Relaxed crystal structures

Li2AgSi (F-43m), relaxed in r2SCAN:
{"group": "F-43m", "cell": {"a": 6.119}, "sites": [["Si", "4a", 0, 0, 0], ["Ag", "4c", 0.25, 0.25, 0.25], ["Li", "4b", 0.5, 0.5, 0.5], ["Li", "4d", 0.75, 0.75, 0.75]]}

Li2AgB (P-3m1), relaxed in r2SCAN:
{"group": "P-3m1", "cell": {"a": 2.965, "c": 14.653}, "sites": [["B", "2d", "1/3", "2/3", 0.0002], ["Li", "2c", 0, 0, 0.1022], ["Ag", "2d", "1/3", "2/3", 0.2661], ["Li", "2d", "1/3", "2/3", 0.5872]]}

Pt2AgB (P-6m2), relaxed in r2SCAN:
{"group": "P-6m2", "cell": {"a": 2.939, "c": 7.46}, "sites": [["B", "1a", 0, 0, 0], ["Pt", "2h", "1/3", "2/3", 0.1852], ["Ag", "1b", 0, 0, 0.5]]}

AgAuBe2 (P21), relaxed in r2SCAN:
{"group": "P2_1", "cell": {"a": 4.677, "b": 4.713, "c": 4.687, "beta": 93.41}, "sites": [["Au", "2a", 0.8396, 0.85, 0.5986], ["Ag", "2a", 0.64, 0.152, 0.0978], ["Be", "2a", 0.1264, 0.1634, 0.907], ["Be", "2a", 0.3219, 0.8562, 0.396]]}

LiAgAl2 (P4/mmm), relaxed in r2SCAN:
{"group": "P4/mmm", "cell": {"a": 3.942, "c": 4.064}, "sites": [["Li", "1a", 0, 0, 0], ["Ag", "1c", 0.5, 0.5, 0], ["Al", "2e", 0, 0.5, 0.5]]}

Li2AgPb (F-43m), relaxed in r2SCAN:
{"group": "F-43m", "cell": {"a": 6.701}, "sites": [["Pb", "4a", 0, 0, 0], ["Ag", "4c", 0.25, 0.25, 0.25], ["Li", "4b", 0.5, 0.5, 0.5], ["Li", "4d", 0.75, 0.75, 0.75]]}

AgAuSb2 (P-3m1), relaxed in r2SCAN:
{"group": "P-3m1", "cell": {"a": 4.416, "c": 5.653}, "sites": [["Au", "1a", 0, 0, 0], ["Ag", "1b", 0, 0, 0.5], ["Sb", "2d", "1/3", "2/3", 0.2324]]}

LiAgB2 (P3m1), relaxed in r2SCAN:
{"group": "P3m1", "cell": {"a": 2.965, "c": 6.164}, "sites": [["B", "1b", "1/3", "2/3", 0.9988], ["B", "1c", "2/3", "1/3", -0.01], ["Li", "1a", 0, 0, 0.243], ["Ag", "1b", "1/3", "2/3", 0.6254]]}

LiAgB2 (R3m), relaxed in PBEsol:
{"group": "R3m", "cell": {"a": 2.992, "c": 17.062}, "sites": [["B", "3a", 0, 0, 0.3333], ["B", "3a", 0, 0, 0.6669], ["Li", "3a", 0, 0, 0.087], ["Ag", "3a", 0, 0, 0.8916]]}

Li2AgB (P3m1), relaxed in r2SCAN:
{"group": "P3m1", "cell": {"a": 2.971, "c": 14.692}, "sites": [["B", "1b", "1/3", "2/3", 0.0001], ["B", "1c", "2/3", "1/3", 0], ["Li", "1a", 0, 0, 0.102], ["Ag", "1b", "1/3", "2/3", 0.2649], ["Li", "1c", "2/3", "1/3", 0.4113], ["Ag", "1a", 0, 0, 0.5592], ["Li", "1b", "1/3", "2/3", 0.7056], ["Li", "1a", 0, 0, 0.8988]]}
